Relaxed crystal structures

InWO3 (Fd-3m), relaxed in r2SCAN:
{"group": "Fd-3m", "origin": 2, "cell": {"a": 10.466}, "sites": [["In", "16d", 0.5, 0.5, 0.5], ["W", "16c", 0, 0, 0], ["O", "48f", 0.3102, 0.125, 0.125]]}

InW2O6 (Ima2), relaxed in r2SCAN:
{"group": "Ima2", "cell": {"a": 7.252, "b": 10.239, "c": 7.435}, "sites": [["In", "4b", 0.25, 0.6391, 0.13], ["W", "4a", 0, 0, -0.004], ["W", "4b", 0.25, 0.247, 0.265], ["O", "4b", 0.25, 0.9343, -0.0461], ["O", "4b", 0.25, 0.3137, -0.0124], ["O", "8c", 0.0708, 0.1237, 0.1623], ["O", "8c", 0.0588, 0.1278, 0.7964]]}

Sr2IrO4 (Cmce), relaxed in SCAN:
{"group": "Cmce", "cell": {"a": 12.911, "b": 5.466, "c": 5.465}, "sites": [["Ir", "4a", 0, 0, 0], ["Sr", "8d", 0.3507, 0, 0], ["O", "8d", 0.1593, 0, 0], ["O", "8f", 0, 0.1961, 0.3085]]}
